Relaxed structures from a DFT study of interstitial H near the interface of amorphous Al2O3 on amorphous In3GaZn2O8

They can include metastable forms and reference structures, such as a clean host or a free molecule. Learned potentials proposed many of the starting structures, and made any amorphous part.

A periodic cell (Al52Ga10HIn30O158Zn20, charge +1), relaxed in HSE06:
271
Lattice="11 0 0 0 11 0 0 0 26.1985" pbc="T T T"
O 7.54 9.485 0.237
O 0.339 10.087 0.194
In 8.264 3.54 0.373
In 2.586 3.772 0.628
O 5.547 7.198 0.607
Zn 3.597 0.356 0.74
Zn 6.918 0.242 0.783
O 9.246 5.188 1.021
Ga 5.748 5.314 1.035
O 5.999 3.214 1.131
In 3.477 7.479 1.075
O 1.325 7.73 1.125
In 9.386 9.112 1.064
O 3.876 5.234 1.407
In 0.103 6.034 1.383
Zn 0.066 2.444 1.585
O 9.196 2.274 1.701
O 3.274 9.694 1.729
O 3.31 2.049 1.902
Zn 1.336 9.722 1.932
O 1.058 4 2.255
O 5.865 0.14 2.431
O 9.453 7.511 2.397
O 0.867 0.819 2.557
O 8.86 10.509 2.581
Zn 8.465 5.743 2.71
In 5.366 2.144 2.76
O 6.523 5.676 2.759
O 3.922 7.28 3.138
Zn 4.124 5.173 3.404
Ga 10.339 0.114 3.475
Ga 2.359 1.547 3.452
Zn 8.88 2.709 3.531
O 0.569 6.518 3.6
O 0.251 9.458 3.62
In 4.267 9.458 3.554
O 7.162 1.969 3.958
O 9.434 4.499 4.014
Ga 10.198 7.748 4.099
In 7.26 10.706 4.14
O 4.715 3.5 4.191
O 6.126 8.949 4.216
O 3.519 0.351 4.287
In 0.643 4.455 4.289
Zn 2.321 7.107 4.266
O 10.015 1.462 4.632
In 6.418 6.915 4.575
O 2.668 5.276 4.831
O 1.762 2.585 4.859
O 8.53 7.14 4.999
O 2.948 8.701 5.22
Zn 1.187 9.491 5.355
In 6.305 2.886 5.62
O 8.771 10.164 5.628
O 6.841 4.992 5.687
O 10.825 8.111 5.881
Zn 4.326 0.514 6.033
O 6.355 0.519 6.015
In 8.945 4.996 6.031
In 3.111 3.848 6.175
O 0.091 4.85 6.277
O 5.198 6.965 6.297
In 9.08 1.037 6.49
Zn 1.127 1.577 6.46
O 4.516 2.387 6.632
O 8.089 2.951 6.798
In 8.856 8.405 6.835
O 1.199 10.653 6.846
Zn 0.366 6.577 7.028
In 3.872 8.264 7.098
Zn 5.832 5.452 7.308
O 10.573 1.963 7.47
O 9.319 6.414 7.631
O 4.311 10.311 7.627
O 2.097 2.808 7.722
O 1.772 7.76 7.847
O 7.158 8.799 8.001
In 6.421 10.795 8.018
O 4.147 4.695 8.088
Ga 0.894 9.46 8.173
O 8.33 0.586 8.482
In 3.956 2.525 8.704
O 10.153 9.108 8.728
In 7.751 2.779 8.89
O 6.794 4.809 8.949
O 5.91 1.709 8.99
In 0.322 2.955 9.04
Zn 8.61 5.59 9.225
O 4.33 8.031 9.202
O 9.441 3.858 9.774
Zn 2.237 7.522 9.793
In 6.484 8.132 9.829
O 1.768 9.655 9.802
In 3.884 10.116 9.814
O 3.199 1.091 10.045
In 4.774 5.207 10.033
In 9.191 0.138 10.301
Ga 10.093 8.049 10.268
O 5.99 10.138 10.309
O 10.818 1.333 10.376
O 1.679 3.677 10.396
O 8.44 7.199 10.379
O 0.467 6.898 10.591
Zn 1.438 0.397 10.701
O 4.519 3.281 10.747
Zn 5.92 1.803 10.987
O 7.935 1.773 10.981
O 3.142 6.291 11.024
O 5.938 6.529 11.139
O 9.824 9.472 11.518
Ga 2.877 2.72 11.565
In 1.347 5.275 11.709
In 9.275 3.103 11.91
O 3.62 9.455 11.948
Zn 7.786 6.404 12.104
In 4.41 7.448 12.299
O 1.968 1.293 12.365
Zn 5.492 10.307 12.443
O 7.884 4.564 12.635
O 5.213 1.166 12.667
O 10.766 4.308 12.726
O 2.709 4.08 12.824
O 6.112 8.562 12.811
O 9.934 1.42 13.254
Ga 9.946 8.752 13.253
O 8.614 7.503 13.484
In 2.425 9.36 13.64
Ga 0.746 1.318 13.71
O 0.628 8.102 13.675
O 3.348 7.46 14.02
Ga 5.681 2.026 14.183
O 5.446 3.878 14.168
Al 7.218 4.2 14.205
O 7.507 2.443 14.349
Zn 3.619 4.543 14.376
Al 0.071 4.15 14.453
In 7.114 8.522 14.593
O 1.261 10.791 14.57
In 8.581 0.72 14.692
O 9.477 9.798 14.729
O 6.674 10.626 14.675
O 1.257 5.386 14.796
O 0.824 2.657 14.942
Al 0.802 7.042 15.097
O 9.595 4.338 15.414
O 7.265 5.588 15.369
O 3.182 9.435 15.648
O 10.178 7.208 15.85
O 5.224 1.565 15.94
O 4 5.806 15.907
Al 3.664 7.673 15.883
O 5.646 7.67 15.91
Al 8.947 5.903 16.008
Al 6.219 0.124 16.342
O 2.998 3.554 16.295
Al 9.781 8.933 16.296
Al 1.893 10.482 16.272
Al 5.718 5.85 16.417
O 1.943 7.136 16.398
Al 2.244 5.28 16.589
O 8.074 8.511 16.596
Al 1.386 2.652 16.698
O 7.933 0.49 16.762
O 2.151 1.098 16.866
H 10.258 1.15 16.915
O 0.289 9.732 16.919
Al 4.519 2.893 16.973
O 0.628 4.295 17.118
O 10.591 1.998 17.205
O 5.73 4.185 17.222
O 5.538 9.861 17.34
Al 9.804 3.701 17.354
Al 6.537 8.27 17.484
O 8.877 5.265 17.652
O 8.087 2.951 17.79
O 3.957 7.779 17.869
O 6.599 6.428 17.952
Al 7.261 4.491 18.128
O 2.62 10.22 18.18
Al 7.948 1.305 18.344
Al 4.144 9.431 18.343
O 2.524 5.358 18.366
O 4.231 2.031 18.451
Al 2.573 1.111 18.728
Al 0.851 9.636 18.664
O 1.54 2.626 18.752
Al 2.719 7.002 18.887
O 6.489 0.652 19.111
Al 1.119 4.432 19.073
O 10.232 3.567 19.189
O 1.346 8.043 19.185
O 6.814 8.575 19.228
O 10.164 9.143 19.258
O 9.339 0.922 19.358
Al 10.912 1.907 19.407
O 0.837 0.26 19.481
O 0.053 5.823 19.451
Al 7.209 6.844 19.697
O 7.473 4.794 19.876
Al 9.443 5.1 19.922
Al 10.664 7.492 19.916
Al 5.094 1.586 19.963
O 8.918 6.868 20.031
O 4.542 9.419 20.123
Al 9.474 10.399 20.247
Al 6.383 10.03 20.287
O 3.369 0.905 20.393
O 3.44 6.822 20.503
O 1.849 4.362 20.867
O 5.93 6.449 20.878
O 5.908 2.886 20.959
O 7.972 10.25 21.052
O 0.472 1.954 21.18
Al 6.126 4.691 21.32
Al 4.816 7.814 21.272
Al 0.957 0.252 21.417
O 5.591 0.421 21.357
O 2.07 9.877 21.526
Al 3.793 10.514 21.474
O 9.818 4.704 21.616
Al 2.939 5.553 21.608
O 0.12 7.498 21.631
O 10.42 10.462 21.702
O 6.153 8.851 21.943
Al 1.363 3.143 22.043
O 4.352 4.629 22.2
Al 6.505 1.735 22.293
Al 1.68 8.206 22.367
Al 0.09 5.807 22.501
O 3.611 8.319 22.555
Al 7.543 9.623 22.642
O 8.161 2.336 22.68
O 7.167 4.891 22.831
O 1.871 6.353 22.762
O 2.75 2.461 22.98
Al 8.812 4.143 22.96
O 0.623 4.081 23.296
O 3.976 10.964 23.267
O 1 0.476 23.394
O 8.966 8.945 23.447
Al 10.44 10.043 23.395
O 7.017 0.124 23.549
Al 4.13 3.44 23.496
O 5.57 2.42 23.675
Al 2.634 0.902 23.842
O 9.807 5.926 23.76
O 0.732 8.859 23.846
O 4.983 6.48 24.085
Al 8.537 1.542 24.242
Al 6.527 5.797 24.229
Al 4.111 7.942 24.19
Al 5.399 10.839 24.323
Al 9.223 7.422 24.392
O 9.823 0.353 24.539
O 9.337 3.392 24.586
O 7.528 7.155 24.818
O 5.353 9.136 24.795
Al 0.074 3.856 24.931
Al 0.521 0.62 25.328
O 3.999 3.411 25.283
O 2.79 8.072 25.332
O 2.338 0.625 25.516
O 7.451 1.818 25.632
Al 5.676 2.607 25.576
O 6.585 4.655 25.583
Al 0.99 8.439 25.604
O 5.182 0.784 25.817
O 0.449 2.339 25.832
O 10.232 7.804 25.782
Al 6.51 8.237 25.797
O 1.016 4.945 25.954

A periodic cell (Al52Ga10HIn30O158Zn20, charge -1), relaxed in HSE06:
271
Lattice="11 0 0 0 11 0 0 0 26.1985" pbc="T T T"
O 0.314 10.085 0.204
O 7.549 9.483 0.252
In 8.24 3.511 0.401
O 5.536 7.21 0.613
Zn 3.576 0.355 0.747
In 2.58 3.775 0.668
Zn 6.908 0.248 0.767
O 9.237 5.169 0.989
Ga 5.751 5.327 1.042
O 5.995 3.191 1.145
In 3.463 7.494 1.082
O 1.314 7.743 1.114
In 9.394 9.114 1.101
O 3.884 5.241 1.416
In 0.091 6.039 1.362
Zn 0.065 2.333 1.627
O 9.182 2.234 1.697
O 3.28 9.7 1.742
O 3.335 2.027 1.912
Zn 1.336 9.726 1.977
O 1.058 3.924 2.218
O 5.922 0.13 2.425
O 9.513 7.476 2.382
O 0.898 0.752 2.64
O 6.56 5.692 2.739
Zn 8.51 5.699 2.72
O 8.941 10.473 2.656
In 5.385 2.115 2.797
O 3.942 7.304 3.121
Zn 4.215 5.223 3.424
Ga 2.422 1.487 3.471
Zn 8.931 2.667 3.543
O 0.645 6.478 3.531
In 4.316 9.448 3.562
Ga 10.379 0.004 3.678
O 0.342 9.394 3.7
O 7.197 1.941 3.969
O 9.491 4.471 3.979
Ga 10.296 7.708 4.091
O 4.806 3.541 4.197
In 0.728 4.435 4.24
O 6.198 8.955 4.197
In 7.342 10.696 4.176
O 3.695 0.385 4.286
Zn 2.361 7.117 4.292
In 6.561 6.931 4.58
O 10.083 1.488 4.671
O 1.871 2.604 4.821
O 2.738 5.276 4.803
O 8.642 7.158 4.983
O 3.006 8.72 5.219
In 6.381 2.897 5.628
O 6.989 4.985 5.644
Zn 1.247 9.405 5.587
O 9 10.177 5.589
O 10.958 7.986 5.873
In 9.074 4.929 6.045
Zn 4.504 0.425 6.074
O 6.574 0.488 6.1
In 3.233 3.865 6.162
O 0.187 4.804 6.201
O 5.283 6.893 6.211
Zn 1.126 1.7 6.38
In 9.141 1.041 6.564
O 4.594 2.324 6.582
O 8.126 2.951 6.813
O 1.102 10.793 6.85
In 9.072 8.383 6.857
Zn 0.553 6.482 7.047
In 3.937 8.12 7.093
Zn 6.006 5.465 7.282
O 10.589 2.229 7.358
O 9.47 6.357 7.614
O 4.485 10.168 7.57
O 2.205 2.812 7.72
O 2.121 7.282 7.761
O 7.356 8.757 7.949
O 4.311 4.639 7.999
In 6.63 10.757 8.121
Ga 0.687 10.247 8.527
O 8.544 0.633 8.632
In 4.082 2.493 8.67
O 10.281 9.061 8.707
In 7.825 2.821 8.907
O 6.926 4.876 8.935
O 6.028 1.72 8.968
In 0.466 2.912 9.018
Zn 8.749 5.632 9.226
O 4.606 7.854 9.154
O 0.305 0.725 9.649
O 9.588 3.873 9.749
Zn 2.12 7.526 9.654
O 1.965 9.566 9.711
In 4.074 9.963 9.735
In 6.65 8.084 9.793
O 3.493 0.957 9.944
In 4.756 5.354 9.928
O 6.141 10.085 10.194
Ga 10.119 8.165 10.321
O 8.522 7.204 10.43
O 1.646 3.7 10.475
In 9.419 0.46 10.629
O 0.459 6.977 10.625
O 4.525 3.371 10.672
Zn 1.854 0.39 10.799
Zn 5.922 1.791 10.961
O 7.935 1.988 10.975
O 3.136 6.395 10.963
O 5.975 6.506 11.168
Ga 2.969 2.931 11.623
O 9.876 9.555 11.611
In 1.366 5.412 11.721
In 9.263 3.414 11.851
O 3.678 9.512 11.974
O 10.441 1.676 12.075
Zn 7.737 6.49 12.192
In 4.453 7.474 12.282
O 2.218 1.414 12.369
O 5.347 1.218 12.682
O 7.853 4.641 12.739
O 10.726 4.625 12.737
O 2.779 4.284 12.84
O 6.167 8.552 12.821
Zn 5.471 10.331 12.75
Ga 9.902 8.832 13.366
Ga 0.707 1.41 13.468
O 8.625 7.513 13.564
In 2.399 9.343 13.61
O 0.587 8.152 13.789
H 9.947 0.957 14.02
O 3.369 7.495 14.011
O 5.533 3.813 14.247
Ga 5.868 1.957 14.254
Al 7.308 4.196 14.341
Al 0.002 4.298 14.431
Zn 3.723 4.485 14.422
O 1.221 10.868 14.398
O 7.655 2.447 14.544
O 0.737 2.743 14.741
In 7.142 8.619 14.651
O 6.315 10.559 14.716
O 1.221 5.451 14.871
O 9.275 9.743 14.863
Al 0.75 7.096 15.206
O 9.49 4.448 15.353
In 9.064 1.121 15.456
O 7.199 5.61 15.47
O 3.047 9.448 15.656
O 3.951 5.804 15.914
Al 3.628 7.692 15.879
O 5.579 7.689 15.948
O 5.179 1.592 15.983
O 10.153 7.21 15.989
Al 8.867 5.971 16.088
Al 1.732 10.528 16.14
O 2.9 3.526 16.254
Al 6.069 0.094 16.354
Al 9.683 8.911 16.386
Al 5.652 5.864 16.453
O 1.933 7.145 16.474
Al 1.149 2.612 16.561
Al 2.193 5.251 16.562
O 8.004 8.4 16.709
O 1.992 1.1 16.824
O 7.753 0.39 16.892
O 10.343 2.041 16.893
O 0.239 9.722 16.888
Al 4.421 2.894 16.972
O 0.546 4.288 17.106
O 5.615 4.195 17.276
Al 9.723 3.658 17.366
O 5.439 9.865 17.422
Al 6.422 8.262 17.531
O 8.803 5.222 17.699
O 7.952 2.922 17.825
O 3.912 7.788 17.906
O 6.51 6.411 18.012
Al 7.159 4.478 18.157
O 2.548 10.268 18.233
Al 7.832 1.288 18.413
O 2.464 5.317 18.356
Al 4.041 9.439 18.389
O 4.114 2.03 18.46
Al 0.797 9.64 18.631
Al 2.471 1.116 18.696
O 1.383 2.572 18.751
Al 2.638 6.979 18.843
Al 1.045 4.394 19.031
O 6.38 0.655 19.195
O 10.136 3.529 19.193
O 1.276 8.039 19.168
O 10.088 9.125 19.218
O 6.725 8.566 19.279
O 9.248 0.922 19.396
O 10.993 5.795 19.443
O 0.715 0.225 19.517
Al 10.815 1.884 19.468
Al 7.14 6.84 19.721
O 7.397 4.781 19.909
Al 9.369 5.085 19.9
Al 10.607 7.476 19.895
Al 4.979 1.592 19.987
O 8.857 6.856 20.029
O 4.462 9.424 20.165
Al 9.424 10.375 20.242
Al 6.304 10.036 20.313
O 3.26 0.92 20.42
O 3.365 6.814 20.48
O 1.796 4.325 20.853
O 5.864 6.446 20.912
O 5.823 2.884 20.977
O 7.914 10.237 21.057
O 0.399 1.931 21.225
Al 6.064 4.688 21.337
Al 4.744 7.814 21.264
Al 0.901 0.224 21.417
O 5.491 0.424 21.403
O 2.017 9.856 21.547
Al 3.724 10.529 21.491
O 9.759 4.696 21.604
Al 2.874 5.536 21.582
O 0.065 7.488 21.615
O 10.364 10.43 21.71
O 6.085 8.852 21.969
Al 1.313 3.128 22.051
O 4.284 4.629 22.212
Al 6.441 1.734 22.301
Al 1.629 8.181 22.366
Al 0.028 5.794 22.483
O 3.553 8.271 22.569
Al 7.49 9.613 22.648
O 8.104 2.333 22.674
O 1.803 6.325 22.743
O 7.116 4.884 22.844
O 2.698 2.456 23.006
Al 8.766 4.143 22.962
O 0.562 4.066 23.299
O 3.908 10.937 23.297
O 0.953 0.449 23.415
Al 10.393 10.026 23.405
O 6.969 0.12 23.548
Al 4.077 3.444 23.516
O 8.915 8.934 23.456
O 5.521 2.425 23.687
O 9.751 5.922 23.747
O 0.684 8.835 23.848
Al 2.581 0.895 23.864
O 4.944 6.46 24.119
Al 8.505 1.549 24.236
Al 6.493 5.79 24.247
Al 4.09 7.934 24.197
Al 5.356 10.831 24.322
Al 9.192 7.416 24.404
O 9.773 0.341 24.539
O 9.296 3.38 24.579
O 7.498 7.148 24.831
O 5.339 9.128 24.799
Al 0.038 3.837 24.947
Al 0.473 0.608 25.335
O 3.965 3.409 25.304
O 2.77 8.087 25.332
O 2.294 0.635 25.538
O 7.42 1.81 25.626
Al 5.645 2.605 25.591
O 6.56 4.645 25.595
Al 0.968 8.444 25.611
O 5.15 0.778 25.812
O 0.383 2.316 25.842
O 10.21 7.799 25.784
Al 6.503 8.246 25.813
O 1.001 4.934 25.945

A periodic cell (Al52Ga10HIn30O158Zn20, net moment 1 μB), relaxed in HSE06:
271
Lattice="11 0 0 0 11 0 0 0 26.1985" pbc="T T T"
O 7.54 9.485 0.238
O 0.324 10.075 0.199
In 8.232 3.542 0.387
In 2.574 3.786 0.647
O 5.524 7.202 0.599
Zn 6.927 0.256 0.767
Zn 3.584 0.357 0.76
O 9.232 5.2 0.981
Ga 5.737 5.32 1.035
O 5.984 3.212 1.128
In 3.463 7.496 1.093
O 1.314 7.736 1.125
In 9.39 9.12 1.074
O 3.867 5.252 1.407
In 0.095 6.033 1.386
Zn 0.062 2.397 1.606
O 9.186 2.271 1.675
O 3.272 9.696 1.741
O 3.313 2.059 1.889
Zn 1.332 9.718 1.971
O 1.044 3.985 2.233
O 5.893 0.16 2.402
O 9.498 7.509 2.386
O 0.884 0.789 2.575
O 8.909 10.515 2.585
O 6.539 5.698 2.73
Zn 8.48 5.757 2.694
In 5.364 2.142 2.768
O 3.926 7.304 3.148
Ga 2.377 1.541 3.441
Zn 4.152 5.225 3.409
Zn 8.907 2.739 3.505
Ga 10.362 0.061 3.566
O 0.619 6.526 3.576
In 4.268 9.466 3.579
O 0.311 9.444 3.692
O 7.19 1.994 3.93
O 9.463 4.53 3.972
Ga 10.263 7.757 4.093
O 6.163 8.965 4.148
In 7.289 10.721 4.107
O 4.755 3.547 4.168
O 3.607 0.405 4.256
In 0.686 4.475 4.268
Zn 2.34 7.147 4.319
O 10.094 1.53 4.59
In 6.469 6.952 4.56
O 1.834 2.638 4.817
O 2.707 5.305 4.826
O 8.583 7.18 4.971
O 2.962 8.763 5.237
O 8.901 10.213 5.533
In 6.336 2.954 5.571
O 6.899 5.052 5.639
Zn 1.196 9.455 5.584
O 10.875 8.07 5.899
Zn 4.392 0.517 6.024
O 6.427 0.514 5.974
In 9.009 5.036 6.011
In 3.19 3.905 6.185
O 0.126 4.864 6.23
O 5.269 7.019 6.28
In 9.112 1.113 6.412
Zn 1.11 1.71 6.365
O 4.577 2.396 6.595
O 8.114 3.018 6.716
In 8.946 8.428 6.79
O 1.084 10.813 6.894
Zn 0.497 6.553 7.058
In 3.879 8.221 7.137
Zn 5.939 5.526 7.287
O 10.564 2.184 7.36
O 9.406 6.454 7.621
O 4.375 10.309 7.596
O 2.185 2.811 7.713
O 2.051 7.388 7.789
O 4.271 4.687 8.041
O 7.294 8.828 7.963
In 6.501 10.803 7.973
O 8.399 0.685 8.373
Ga 0.661 10.317 8.57
In 4.069 2.536 8.681
In 7.831 2.849 8.802
O 6.915 4.879 8.919
O 10.142 9.28 8.927
O 6.021 1.759 8.963
In 0.443 2.924 8.993
Zn 8.705 5.697 9.227
O 4.524 8.065 9.241
O 9.557 3.898 9.712
Zn 2.201 7.536 9.685
O 0.166 0.79 9.768
In 6.628 8.201 9.833
O 1.923 9.627 9.759
In 4.052 10.107 9.793
In 4.863 5.28 9.978
O 3.379 1.095 10.069
In 9.177 0.072 10.192
O 6.167 10.242 10.207
O 1.705 3.623 10.438
Ga 10.186 8.148 10.43
O 8.545 7.261 10.464
O 4.627 3.341 10.699
O 0.525 6.951 10.674
Zn 1.73 0.311 10.859
Zn 6.043 1.696 10.935
O 8.135 1.813 10.946
O 3.192 6.338 10.961
O 6.012 6.561 11.128
Ga 3.042 2.796 11.544
In 1.447 5.305 11.684
O 9.96 9.579 11.71
In 9.198 3.393 11.775
O 3.676 9.564 12.024
Zn 7.757 6.556 12.196
In 4.454 7.514 12.219
O 2.116 1.381 12.369
O 10.829 4.304 12.631
O 5.387 1.26 12.68
O 7.875 4.678 12.673
H 9.887 0.547 12.799
O 2.828 4.138 12.829
O 6.189 8.567 12.762
Zn 5.491 10.362 12.777
O 10.123 1.346 13.286
Ga 9.938 8.866 13.434
O 8.635 7.581 13.632
In 2.438 9.295 13.68
Ga 0.992 1.381 13.752
O 0.607 8.161 13.846
O 3.435 7.452 14
Ga 5.916 2.026 14.242
O 5.673 3.866 14.263
Al 7.504 4.229 14.343
Zn 3.859 4.559 14.31
Al 0.005 4.245 14.373
O 7.747 2.413 14.479
In 7.053 8.554 14.646
O 1.316 10.81 14.57
O 6.341 10.524 14.701
O 1.178 5.434 14.826
O 0.791 2.761 14.859
O 9.445 9.96 14.896
O 9.409 4.523 15.083
Al 0.741 7.069 15.229
In 9.089 1.072 15.355
O 7.226 5.662 15.445
O 3.126 9.385 15.704
O 3.987 5.755 15.892
Al 3.66 7.637 15.892
O 5.213 1.598 15.954
Al 8.902 5.96 16.043
O 10.146 7.247 16.002
O 5.59 7.662 15.966
Al 6.086 0.082 16.336
O 2.901 3.503 16.318
Al 1.84 10.45 16.302
Al 5.696 5.833 16.444
Al 9.71 8.971 16.403
Al 2.219 5.211 16.546
O 1.959 7.086 16.455
Al 1.184 2.609 16.66
O 8.011 8.499 16.656
O 10.305 2.007 16.795
O 7.765 0.394 16.856
O 2.021 1.083 16.873
Al 4.441 2.88 16.982
O 0.279 9.688 16.956
O 0.492 4.264 17.121
O 5.651 4.178 17.276
O 5.456 9.849 17.411
Al 9.718 3.564 17.47
Al 6.468 8.264 17.529
O 8.828 5.144 17.609
O 7.967 2.88 17.87
O 3.929 7.741 17.913
O 6.572 6.403 17.994
Al 7.19 4.452 18.156
O 2.564 10.216 18.214
O 2.456 5.292 18.35
Al 7.854 1.231 18.407
Al 4.072 9.395 18.387
O 4.141 2.005 18.467
Al 2.491 1.094 18.728
O 1.366 2.551 18.743
Al 0.806 9.603 18.696
Al 2.659 6.944 18.86
Al 1.052 4.383 19.051
O 6.405 0.611 19.198
O 10.133 3.474 19.248
O 1.29 7.992 19.186
O 6.759 8.552 19.274
O 10.107 9.096 19.265
O 9.283 0.872 19.388
O 0.764 0.208 19.549
Al 10.835 1.841 19.545
O 10.982 5.754 19.46
Al 7.157 6.822 19.718
O 7.433 4.76 19.903
Al 10.618 7.438 19.917
Al 5.01 1.559 19.991
Al 9.374 5.052 19.961
O 8.87 6.825 20.033
O 4.478 9.391 20.161
Al 6.318 10.008 20.326
Al 9.428 10.343 20.277
O 3.286 0.887 20.418
O 3.384 6.78 20.488
O 1.81 4.3 20.854
O 5.879 6.417 20.894
O 5.852 2.856 20.974
O 7.92 10.223 21.081
O 0.421 1.909 21.261
Al 6.074 4.66 21.337
Al 4.759 7.781 21.277
O 5.506 0.395 21.406
Al 0.919 0.2 21.471
O 2.026 9.826 21.543
Al 3.738 10.492 21.501
O 9.775 4.669 21.641
Al 2.888 5.512 21.591
O 0.072 7.456 21.633
O 10.373 10.419 21.734
O 6.102 8.819 21.964
Al 1.335 3.118 22.072
O 4.302 4.602 22.2
Al 6.457 1.705 22.311
Al 1.639 8.162 22.378
Al 0.045 5.776 22.52
O 3.564 8.268 22.566
O 8.117 2.314 22.686
Al 7.49 9.592 22.669
O 7.125 4.871 22.838
O 1.826 6.309 22.752
O 2.717 2.44 23.006
Al 8.762 4.117 22.979
O 0.59 4.064 23.311
O 3.918 10.922 23.298
O 0.978 0.433 23.42
Al 10.393 10.004 23.429
Al 4.094 3.431 23.514
O 8.92 8.917 23.468
O 6.972 0.104 23.557
O 5.532 2.41 23.684
O 9.764 5.903 23.775
Al 2.602 0.887 23.877
O 0.692 8.818 23.851
O 4.946 6.45 24.081
Al 6.495 5.789 24.235
Al 4.091 7.922 24.199
Al 8.519 1.54 24.253
Al 5.359 10.822 24.334
Al 9.194 7.398 24.418
O 9.789 0.334 24.55
O 9.306 3.367 24.586
O 7.495 7.144 24.827
O 5.339 9.117 24.794
Al 0.043 3.844 24.951
Al 0.491 0.605 25.349
O 3.974 3.412 25.294
O 2.772 8.07 25.335
O 2.307 0.628 25.547
O 7.423 1.811 25.631
Al 5.647 2.599 25.585
O 6.564 4.649 25.581
Al 0.974 8.429 25.616
O 5.15 0.778 25.813
O 0.407 2.323 25.835
O 10.215 7.797 25.786
Al 6.5 8.241 25.813
O 1 4.942 25.947
